Relaxed point defects in Ru7B3 (P63mc)

Each is one defect in a periodic cell, named by the atoms that it adds and removes. Nearby atoms may have rearranged, and its site needn't be the most stable one. Unless it was free, the lattice is the bulk crystal's, which may come from another functional.

One interstitial H atom (B18HRu42), relaxed in r2SCAN with the lattice free:
61
Lattice="7.4674 0 4.7093 -3.7337 6.4669 4.7093 0 0 14.1279" pbc="T T T"
Ru 1.361 0.781 3.175
B 0.001 2.454 3.596
Ru 3.733 0.55 4.711
Ru 2.348 2.946 4.711
Ru 0.005 4.314 4.719
Ru 0 1.571 5.526
Ru -2.371 5.678 5.521
B 2.124 1.221 5.943
B 5.346 1.217 5.948
Ru 3.74 2.148 7.08
Ru -1.395 3.509 7.068
Ru 1.399 3.499 7.067
Ru -0.007 5.917 7.067
Ru 1.373 0.789 7.863
Ru 6.107 0.785 7.884
Ru 3.733 4.888 7.89
B -0.001 2.464 8.285
B -1.608 5.235 8.306
B 1.604 5.237 8.295
Ru 3.738 0.557 9.42
Ru 2.354 2.956 9.424
Ru 5.121 2.955 9.42
Ru 0.001 4.301 9.429
Ru -2.372 5.677 10.235
Ru 2.37 5.677 10.23
Ru -0.002 1.627 10.251
B 2.131 1.229 10.665
B 5.344 1.226 10.652
B 3.737 4.018 10.657
Ru 3.733 2.162 11.789
Ru -1.402 3.501 11.776
Ru 1.395 3.51 11.776
Ru 0.004 5.916 11.777
Ru 1.365 0.786 12.599
Ru 6.095 0.791 12.573
Ru 3.731 4.893 12.593
B 0.001 2.454 13.005
B -1.599 5.231 12.994
B 1.605 5.237 13.015
Ru 3.727 0.557 14.133
Ru 2.345 2.954 14.129
Ru 5.112 2.956 14.13
Ru -0.008 4.311 14.138
Ru -0.001 1.571 14.94
Ru 2.37 5.678 14.944
Ru -2.322 5.65 14.961
B 2.116 1.224 15.366
B 5.334 1.228 15.375
B 3.731 4.012 15.361
Ru 3.725 2.149 16.498
Ru -1.391 3.499 16.486
Ru 1.389 3.501 16.486
Ru 0 5.926 16.486
Ru 6.101 0.785 17.308
Ru 3.732 4.879 17.282
B -1.607 5.234 17.714
B 1.597 5.231 17.703
Ru 5.118 2.945 18.842
H 3.733 6.464 18.781
Ru 2.322 5.648 19.67
B 3.734 4.002 20.084

One interstitial F atom (B24FRu56), relaxed in r2SCAN with the lattice free:
81
Lattice="-7.4969 0.0012 -4.7198 0 12.9797 -0.003 14.9938 -25.9594 0.0061" pbc="T T T"
Ru 7.483 -21.649 -4.713
Ru 7.483 -18.936 -4.669
Ru 6.062 -16.535 -4.705
Ru 5.123 -9.95 -4.711
Ru -0.014 -8.624 -4.681
Ru -0.014 -5.909 -4.69
Ru -1.401 -3.488 -4.711
Ru 1.374 -3.488 -4.711
Ru -5.15 3.03 -4.714
Ru -6.089 9.424 -4.711
F -0.014 0.025 -4.467
Ru 6.087 -13.782 -4.002
Ru 7.483 -11.349 -4.008
Ru -6.115 12.177 -4.008
Ru 2.37 -7.256 -3.881
Ru 5.098 -7.275 -3.859
Ru 3.74 -4.917 -3.876
Ru -5.125 5.705 -3.862
Ru -2.397 5.724 -3.884
Ru -3.767 8.063 -3.879
B 7.483 -15.435 -3.616
B 5.321 -11.752 -3.623
Ru -1.683 -0.966 -3.625
Ru 1.656 -0.966 -3.625
B -5.349 1.228 -3.626
Ru -0.014 1.943 -3.623
B 5.87 -18.24 -3.457
B 9.097 -18.24 -3.457
B 2.123 -11.729 -3.466
B 3.7 -8.95 -3.463
B -1.638 -5.235 -3.46
B 1.61 -5.235 -3.46
B -0.014 -2.454 -3.47
B -2.15 1.251 -3.469
B -3.727 4.03 -3.466
Ru 11.208 -23.785 -2.371
Ru 11.113 -13.537 -2.357
Ru 3.759 -10.806 -2.374
Ru 6.118 -9.434 -2.362
Ru 8.849 -9.434 -2.362
Ru 3.854 -0.557 -2.36
Ru 7.483 -17.305 -2.346
Ru 9.836 -15.948 -2.345
Ru 7.483 -7.049 -2.309
Ru -0.014 -4.322 -2.338
Ru 2.356 -3.061 -2.321
Ru 5.13 -2.968 -2.348
Ru -1.494 3.597 -2.339
Ru 1.467 3.597 -2.339
Ru -0.014 5.966 -2.33
Ru -2.383 9.918 -2.324
Ru 7.483 -14.617 -1.782
Ru 6.108 -12.137 -1.796
Ru 8.859 -12.137 -1.796
Ru 11.209 -21.021 -1.517
Ru 9.85 -18.679 -1.509
Ru 12.588 -18.7 -1.508
Ru 3.758 -8.041 -1.52
Ru 2.378 -5.72 -1.511
Ru 5.117 -5.699 -1.512
Ru -0.014 -1.652 -1.506
Ru -1.469 0.85 -1.515
Ru 1.442 0.85 -1.515
B -0.014 2.489 -1.259
B 12.812 -14.208 -1.234
B 2.155 -1.229 -1.237
B 11.186 -17.022 -1.083
B 7.483 -10.558 -1.052
B 5.874 -7.726 -1.094
B 9.093 -7.726 -1.094
B 3.781 -4.042 -1.086
B -1.631 5.289 -1.078
B 1.604 5.289 -1.078
B 9.502 -14.183 -1.046
B 5.464 -1.203 -1.049
Ru 11.237 -15.143 0.001
Ru 11.144 -12.45 -0.02
Ru 9.798 -10.017 0.001
Ru 3.73 -2.164 -0.002
Ru 3.822 0.53 -0.023
Ru 5.169 2.963 -0.002

One interstitial C atom (B24CRu56), relaxed in r2SCAN with the lattice free:
81
Lattice="-7.476 0.0005 -4.7177 0 12.958 -0.0015 14.9519 -25.916 0.003" pbc="T T T"
Ru 7.475 -21.577 -4.693
Ru 7.475 -18.883 -4.694
Ru 6.065 -16.473 -4.713
Ru 3.717 -15.106 -4.708
Ru 2.364 -9.971 -4.698
Ru -0.001 -8.638 -4.697
Ru -0.001 -5.916 -4.701
Ru -1.385 -3.54 -4.706
Ru 1.384 -3.54 -4.706
Ru -3.718 -2.148 -4.71
Ru -2.366 2.987 -4.7
Ru -6.067 9.443 -4.716
Ru 6.096 -13.747 -3.919
Ru 7.475 -11.349 -3.909
Ru 2.377 -7.254 -3.891
Ru 5.104 -7.254 -3.888
Ru 3.735 -4.905 -3.898
Ru -1.426 -0.83 -3.901
Ru 1.425 -0.83 -3.901
Ru -0.001 1.652 -3.895
Ru -5.105 5.704 -3.889
Ru -2.378 5.704 -3.892
Ru -3.737 8.053 -3.899
Ru -6.097 12.169 -3.922
B 7.475 -15.41 -3.552
B -5.346 1.24 -3.551
B 5.859 -18.196 -3.475
B 9.092 -18.196 -3.475
B 5.345 -11.718 -3.549
B 3.743 -8.915 -3.461
B -1.617 -5.252 -3.457
B 1.615 -5.252 -3.457
B -3.744 4.043 -3.462
B 2.16 -11.7 -3.434
B -0.001 -2.503 -3.426
B -2.162 1.258 -3.436
Ru 6.065 -9.422 -2.354
Ru 8.885 -9.422 -2.354
Ru 3.737 -0.515 -2.364
Ru -3.738 12.443 -2.366
Ru 11.198 -23.732 -2.338
Ru 7.475 -17.273 -2.349
Ru 9.813 -15.937 -2.348
Ru 3.753 -10.774 -2.34
Ru 7.475 -7.024 -2.339
Ru -0.001 -4.342 -2.318
Ru 2.344 -2.977 -2.348
Ru 5.138 -2.979 -2.349
Ru -1.395 3.546 -2.347
Ru 1.393 3.546 -2.347
Ru -0.001 5.926 -2.342
Ru -2.345 9.981 -2.35
Ru 7.475 -14.588 -1.572
Ru 6.075 -12.117 -1.582
Ru 8.876 -12.117 -1.582
Ru 11.208 -20.99 -1.528
Ru 9.842 -18.64 -1.531
Ru 3.742 -8.032 -1.529
Ru 2.376 -5.692 -1.526
Ru 5.109 -5.682 -1.533
Ru -0.001 -1.579 -1.51
Ru -1.365 0.805 -1.518
Ru 1.364 0.805 -1.518
Ru -2.377 7.266 -1.528
B 9.651 -14.202 -1.177
B 7.475 -10.423 -1.161
B 5.3 -1.244 -1.178
B 11.214 -16.974 -1.106
B 12.817 -14.185 -1.14
B 5.867 -7.694 -1.104
B 9.084 -7.694 -1.104
B 3.737 -4.016 -1.108
B 2.133 -1.227 -1.142
B -0.001 2.48 -1.134
B -1.614 5.259 -1.105
B 1.612 5.259 -1.105
C 7.475 -12.948 -0.303
Ru 11.209 -12.39 -0.005
Ru 12.603 -9.966 -0.001
Ru 3.741 0.568 -0.007
Ru 2.348 2.992 -0.003

One interstitial O atom (B24ORu56), relaxed in r2SCAN with the lattice free:
81
Lattice="-7.492 0.0137 -4.7307 0 12.9512 -0.036 14.984 -25.9025 0.0721" pbc="T T T"
Ru 3.747 -15.104 -4.676
Ru 3.747 -12.403 -4.663
Ru 2.318 -10.032 -4.668
Ru 5.177 -10.032 -4.668
Ru -3.745 -2.148 -4.721
Ru -3.745 0.557 -4.705
Ru -5.333 5.773 -4.156
Ru -2.156 -7.178 -4.12
Ru -3.745 8.103 -3.994
Ru 6.127 -13.736 -3.871
Ru 7.495 -11.407 -3.871
Ru 3.747 -4.851 -3.883
Ru -1.36 -0.786 -3.905
Ru 1.368 -0.785 -3.907
Ru -0.001 1.544 -3.907
Ru -6.129 12.165 -3.941
Ru 2.338 -7.246 -3.811
Ru 5.156 -7.246 -3.811
B -3.745 3.818 -3.573
B 5.873 -18.156 -3.456
B 3.747 -8.937 -3.511
B -1.628 -5.204 -3.475
B 1.621 -5.205 -3.492
B 0.01 -2.444 -3.479
B -5.36 1.232 -3.467
B -2.129 1.232 -3.467
B 9.122 -18.155 -3.439
B 7.485 -15.395 -3.443
B 2.133 -11.745 -3.42
B 5.362 -11.745 -3.42
O -3.745 5.127 -3.149
Ru 7.555 -6.991 -2.399
Ru -0.022 -4.303 -2.353
Ru 2.335 -2.946 -2.37
Ru 5.16 -2.946 -2.37
Ru 1.38 3.471 -2.373
Ru -0.061 5.96 -2.435
Ru -2.355 9.995 -2.402
Ru 11.239 -23.754 -2.252
Ru 7.516 -17.254 -2.317
Ru 9.849 -15.907 -2.33
Ru 11.239 -13.519 -2.306
Ru 3.747 -10.805 -2.312
Ru 6.115 -9.481 -2.337
Ru 8.86 -9.45 -2.275
Ru 3.747 -0.559 -2.334
Ru -1.365 3.501 -2.311
Ru 3.747 -8.086 -1.564
Ru 2.358 -5.627 -1.555
Ru 5.137 -5.627 -1.555
Ru 9.874 -18.623 -1.461
Ru 7.495 -14.522 -1.509
Ru 6.136 -12.186 -1.502
Ru 8.865 -12.176 -1.504
Ru -0.001 -1.571 -1.545
Ru -1.371 0.775 -1.54
Ru 1.359 0.765 -1.538
Ru -2.379 7.28 -1.533
B 5.891 -7.694 -1.296
B 1.603 5.257 -1.332
B 3.747 -3.995 -1.168
Ru 11.239 -21.065 -1.12
B 11.239 -16.959 -1.085
B 9.627 -14.181 -1.077
B 12.852 -14.181 -1.077
B 7.5 -10.503 -1.054
B 9.101 -7.681 -1.09
B 2.131 -1.232 -1.103
B 5.363 -1.232 -1.103
B -0.005 2.448 -1.09
B -1.607 5.27 -1.126
Ru -0.043 7.068 -0.051
Ru 13.588 -16.452 0.023
Ru 7.512 -8.61 0.01
Ru 7.537 -5.883 -0.015
Ru 6.107 -3.505 -0.002
Ru 8.89 -3.501 -0.013
Ru 2.297 2.928 -0.014
Ru 5.198 2.928 -0.014
Ru -0.018 4.342 -0.026
Ru 1.388 9.446 -0.038

One interstitial P atom (B24PRu56), relaxed in r2SCAN with the lattice free:
81
Lattice="-7.4819 -0.0083 -4.7482 0 12.9685 0.0222 14.9637 -25.937 -0.0445" pbc="T T T"
Ru 7.483 -18.894 -4.754
Ru 6.099 -16.544 -4.776
Ru -1.411 -3.568 -4.751
Ru 1.413 -3.568 -4.751
Ru 3.862 -12.436 -4.738
Ru 5.115 -9.993 -4.726
Ru 2.378 -9.936 -4.733
Ru 0.001 -8.611 -4.721
Ru 0.001 -5.924 -4.74
Ru -3.859 0.532 -4.715
Ru -5.113 2.976 -4.704
Ru -2.375 3.033 -4.711
Ru -6.096 9.393 -4.731
Ru 7.483 -24.16 -4.323
Ru 6.102 -13.871 -4.187
Ru -6.1 12.066 -4.143
Ru 2.383 -7.269 -3.913
Ru 5.12 -7.276 -3.927
Ru 3.744 -4.932 -3.926
Ru -5.117 5.692 -3.905
Ru -2.38 5.7 -3.891
Ru -3.742 8.037 -3.903
Ru -1.436 -0.848 -3.821
Ru 1.438 -0.848 -3.821
Ru 0.001 1.643 -3.787
B 2.18 -11.739 -3.606
B 0.001 -2.482 -3.594
B -2.178 1.23 -3.583
B 9.499 -24.718 -3.462
B 5.875 -18.244 -3.506
B 9.091 -18.244 -3.506
B 7.483 -15.479 -3.516
B -1.618 -5.274 -3.476
B 1.621 -5.274 -3.476
B 5.468 -11.75 -3.439
B 3.784 -8.937 -3.448
B -3.781 4.031 -3.425
P 7.483 -12.738 -2.719
Ru 11.171 -23.802 -2.386
Ru 7.483 -17.288 -2.37
Ru 9.827 -15.947 -2.398
Ru 11.12 -13.507 -2.379
Ru 3.795 -10.834 -2.363
Ru 6.117 -9.476 -2.357
Ru 8.849 -9.476 -2.357
Ru 7.483 -7.043 -2.37
Ru 0.001 -4.34 -2.371
Ru 2.349 -3.041 -2.387
Ru 5.139 -2.979 -2.375
Ru 3.846 -0.539 -2.357
Ru -1.501 3.556 -2.365
Ru 1.504 3.556 -2.365
Ru -2.347 9.927 -2.365
Ru 0.001 5.955 -2.327
Ru 11.204 -21.006 -1.564
Ru 9.851 -18.675 -1.579
Ru 5.115 -5.706 -1.557
Ru 0.001 -1.665 -1.618
Ru -1.45 0.814 -1.615
Ru 1.452 0.814 -1.615
Ru 7.483 -14.61 -1.456
Ru 3.762 -8.038 -1.542
Ru 2.391 -5.711 -1.542
B 0.001 2.435 -1.542
Ru -2.388 7.257 -1.52
B 12.804 -14.2 -1.368
B 2.162 -1.232 -1.346
Ru 5.958 -12.094 -1.222
Ru 9.009 -12.094 -1.222
B 11.206 -17.005 -1.139
B 9.628 -14.264 -1.073
B 5.875 -7.724 -1.12
B 9.092 -7.724 -1.12
B 3.761 -4.036 -1.117
B 5.339 -1.295 -1.05
B -1.618 5.249 -1.102
B 1.62 5.249 -1.102
B 7.483 -10.466 -1.046
Ru 11.271 -15.151 -0.03
Ru 3.695 -2.183 -0.008
Ru 0.001 4.328 -0.024

One interstitial N atom (B24NRu56), relaxed in r2SCAN with the lattice free:
81
Lattice="-7.4868 -0.0056 -4.7319 0 12.9366 0.0154 14.9736 -25.8732 -0.0309" pbc="T T T"
Ru 3.748 -15.118 -4.744
Ru 2.4 -10.007 -4.701
Ru 0.01 -8.595 -4.71
Ru -3.727 -2.181 -4.729
Ru -2.379 2.93 -4.686
Ru 7.497 -11.438 -4.11
Ru 6.133 -13.747 -3.954
Ru 5.124 -7.26 -3.959
Ru 2.394 -7.257 -3.914
Ru 3.762 -4.895 -3.922
Ru -1.353 -0.815 -3.926
Ru 1.374 -0.815 -3.926
Ru 0.01 1.55 -3.862
Ru -5.103 5.677 -3.943
Ru -2.373 5.679 -3.899
Ru -3.741 8.042 -3.907
Ru -6.112 12.126 -3.923
B 5.888 -18.203 -3.521
B 9.107 -18.203 -3.521
B 7.497 -15.401 -3.515
B 2.132 -11.75 -3.536
B 5.351 -11.754 -3.501
B -1.603 -5.248 -3.51
B 1.624 -5.248 -3.51
B 0.01 -2.464 -3.512
B -5.33 1.183 -3.485
B -2.111 1.187 -3.521
B 3.776 -8.924 -3.429
B -3.755 4.013 -3.414
N 7.497 -9.658 -3.333
Ru 11.262 -23.77 -2.365
Ru 7.497 -17.259 -2.385
Ru 9.843 -15.898 -2.398
Ru 11.23 -13.516 -2.376
Ru 7.497 -7.009 -2.375
Ru 0.01 -4.297 -2.367
Ru 2.361 -2.965 -2.383
Ru 5.151 -2.962 -2.382
Ru 3.764 -0.579 -2.36
Ru -1.456 3.488 -2.361
Ru 1.477 3.488 -2.361
Ru 0.01 6.001 -2.402
Ru -2.34 9.972 -2.367
Ru 3.733 -10.833 -2.35
Ru 5.949 -9.408 -2.286
Ru 9.045 -9.408 -2.286
Ru 9.879 -18.607 -1.583
Ru 7.497 -14.514 -1.584
Ru 6.148 -12.148 -1.575
Ru 8.847 -12.148 -1.575
Ru 5.115 -5.67 -1.568
Ru 2.378 -5.65 -1.567
Ru 0.01 -1.596 -1.557
Ru -1.401 0.751 -1.563
Ru 1.422 0.751 -1.563
Ru -2.357 7.287 -1.551
Ru 11.269 -20.917 -1.546
Ru 3.726 -7.98 -1.53
B 0.01 2.382 -1.359
B 11.231 -16.946 -1.155
B -1.59 5.269 -1.174
B 1.611 5.269 -1.174
B 9.62 -14.164 -1.143
B 12.851 -14.21 -1.141
B 5.884 -7.67 -1.114
B 9.11 -7.67 -1.114
B 3.763 -4.01 -1.14
B 2.144 -1.274 -1.126
B 5.375 -1.228 -1.128
B 7.497 -10.467 -1.008
Ru 0.01 4.273 -0.189
Ru 13.591 -16.455 -0.025
Ru 11.232 -12.404 -0.028
Ru 12.547 -10.013 -0.013
Ru 7.497 -5.883 -0.045
Ru 6.103 -3.515 -0.015
Ru 8.892 -3.515 -0.015
Ru 3.763 0.533 -0.013
Ru 2.447 2.924 0.002
Ru 0.01 7.025 -0.004
Ru 1.403 9.418 0.006

One interstitial Cl atom (B24ClRu56), relaxed in r2SCAN with the lattice free:
81
Lattice="-7.5111 0.0022 -4.7268 0 13.0372 -0.0056 15.0222 -26.0744 0.0111" pbc="T T T"
Ru 7.51 -19.022 -4.674
Ru 6.083 -16.623 -4.709
Ru 5.138 -9.974 -4.713
Ru -0.001 -8.63 -4.69
Ru -0.001 -5.925 -4.694
Ru -1.388 -3.511 -4.718
Ru 1.387 -3.511 -4.718
Cl -0.001 0.033 -4.661
Ru -5.139 3.063 -4.719
Ru -6.085 9.451 -4.72
Ru 6.106 -13.839 -4.02
Ru 7.51 -11.376 -4.038
Ru -6.107 12.235 -4.031
Ru 2.388 -7.288 -3.889
Ru 5.116 -7.295 -3.871
Ru 3.753 -4.94 -3.886
Ru -5.117 5.742 -3.877
Ru -2.389 5.749 -3.894
Ru -3.754 8.097 -3.892
B 7.51 -15.492 -3.68
B 5.349 -11.802 -3.696
B -5.35 1.235 -3.701
Ru -1.713 -0.995 -3.613
Ru 1.712 -0.995 -3.613
Ru -0.001 2.007 -3.603
B 5.892 -18.324 -3.461
B 9.129 -18.324 -3.461
B 3.723 -8.975 -3.458
B -1.632 -5.264 -3.467
B 1.631 -5.264 -3.467
B -3.724 4.062 -3.463
B 2.168 -11.749 -3.436
B -0.001 -2.506 -3.447
B -2.169 1.288 -3.442
Ru 11.206 -23.878 -2.37
Ru 7.51 -17.371 -2.359
Ru 9.872 -16.044 -2.354
Ru 3.814 -10.841 -2.376
Ru 6.135 -9.449 -2.369
Ru 8.886 -9.449 -2.369
Ru 5.149 -3.007 -2.359
Ru 11.128 -13.564 -2.336
Ru 7.51 -7.057 -2.314
Ru -0.001 -4.366 -2.333
Ru 2.361 -3.107 -2.315
Ru 3.893 -0.527 -2.342
Ru -1.518 3.623 -2.331
Ru 1.517 3.623 -2.331
Ru -0.001 5.989 -2.337
Ru -2.362 9.93 -2.321
Ru 7.51 -14.715 -1.809
Ru 6.132 -12.143 -1.827
Ru 8.889 -12.143 -1.827
Ru 11.23 -21.094 -1.512
Ru 9.883 -18.755 -1.514
Ru 3.791 -8.057 -1.517
Ru 2.394 -5.756 -1.513
Ru 5.138 -5.718 -1.519
Ru -0.001 -1.677 -1.508
Ru -1.469 0.862 -1.514
Ru 1.468 0.862 -1.514
Ru -2.395 7.281 -1.518
B 12.85 -14.274 -1.259
B 2.171 -1.237 -1.265
B -0.001 2.516 -1.286
B 11.23 -17.107 -1.089
B 9.592 -14.328 -1.077
B 7.51 -10.503 -1.075
B 5.902 -7.737 -1.099
B 9.119 -7.737 -1.099
B 3.791 -4.07 -1.095
B 5.429 -1.291 -1.082
B -1.624 5.314 -1.084
B 1.623 5.314 -1.084
Ru 11.294 -15.219 -0.015
Ru 11.165 -12.494 -0.011
Ru 9.836 -10.051 0.004
Ru 3.727 -2.182 -0.021
Ru 3.856 0.543 -0.016
Ru 5.185 2.986 -0.001
Ru -0.001 4.332 -0.01

One interstitial He atom (B24HeRu56), relaxed in r2SCAN with the lattice free:
81
Lattice="-7.4885 -0.0012 -4.7162 0 12.9608 0.0034 14.977 -25.9217 -0.0068" pbc="T T T"
Ru 7.49 -21.59 -4.7
Ru 7.49 -18.879 -4.667
Ru 6.113 -16.485 -4.71
Ru 3.845 -12.403 -4.711
Ru 5.143 -9.995 -4.696
Ru 2.363 -9.921 -4.671
Ru 0.001 -8.648 -4.691
Ru 0.001 -5.95 -4.679
Ru -1.449 -3.575 -4.693
Ru 1.452 -3.575 -4.693
Ru -3.842 0.558 -4.708
Ru -5.141 2.965 -4.692
Ru -2.36 3.04 -4.668
Ru -6.111 9.437 -4.704
Ru 6.114 -13.776 -4.068
Ru 7.49 -11.34 -4.073
Ru -6.112 12.146 -4.062
Ru 2.388 -7.26 -3.874
Ru 5.124 -7.263 -3.869
Ru 3.748 -4.92 -3.883
Ru -1.422 -0.834 -3.878
Ru 1.425 -0.834 -3.878
Ru 0.001 1.626 -3.864
Ru -5.122 5.697 -3.866
Ru -2.386 5.701 -3.871
Ru -3.746 8.041 -3.879
B 2.163 -11.735 -3.561
B 0.001 -2.478 -3.563
B -2.161 1.226 -3.558
B 5.875 -18.198 -3.459
B 9.104 -18.198 -3.459
B 9.515 -24.713 -3.407
B 7.49 -15.371 -3.431
B 5.464 -11.752 -3.404
B 3.791 -8.926 -3.442
B -1.607 -5.28 -3.428
B 1.609 -5.28 -3.428
B -3.788 4.035 -3.438
Ru 11.241 -23.76 -2.354
Ru 9.818 -15.928 -2.351
Ru 11.185 -13.491 -2.368
Ru 3.739 -10.799 -2.351
Ru 3.795 -0.53 -2.364
Ru 7.49 -17.297 -2.328
Ru 6.097 -9.465 -2.339
Ru 8.883 -9.465 -2.339
Ru 7.49 -7.049 -2.327
Ru 0.001 -4.304 -2.339
Ru 2.352 -3.002 -2.346
Ru 5.161 -2.967 -2.347
Ru -1.404 3.546 -2.336
Ru 1.406 3.546 -2.336
Ru 0.001 5.947 -2.304
Ru -2.349 9.959 -2.343
He 7.49 -12.945 -2.007
Ru 0.001 -1.605 -1.609
Ru -1.378 0.796 -1.615
Ru 1.381 0.796 -1.615
Ru 11.239 -21.008 -1.518
Ru 9.87 -18.669 -1.527
Ru 12.593 -18.652 -1.505
Ru 3.74 -8.047 -1.514
Ru 2.386 -5.691 -1.501
Ru 5.109 -5.708 -1.523
Ru 7.49 -14.852 -1.336
Ru 5.842 -12.015 -1.31
Ru 9.137 -12.015 -1.31
B 12.831 -14.183 -1.209
B 2.149 -1.222 -1.206
B 0.001 2.456 -1.203
B 11.209 -16.98 -1.106
B 9.611 -14.195 -1.136
B 7.49 -10.516 -1.124
B 5.869 -7.724 -1.101
B 9.11 -7.724 -1.101
B 3.77 -4.019 -1.103
B 5.369 -1.234 -1.132
B -1.612 5.256 -1.094
B 1.615 5.256 -1.094
Ru 11.243 -15.123 -0.011
Ru 3.737 -2.162 -0.007
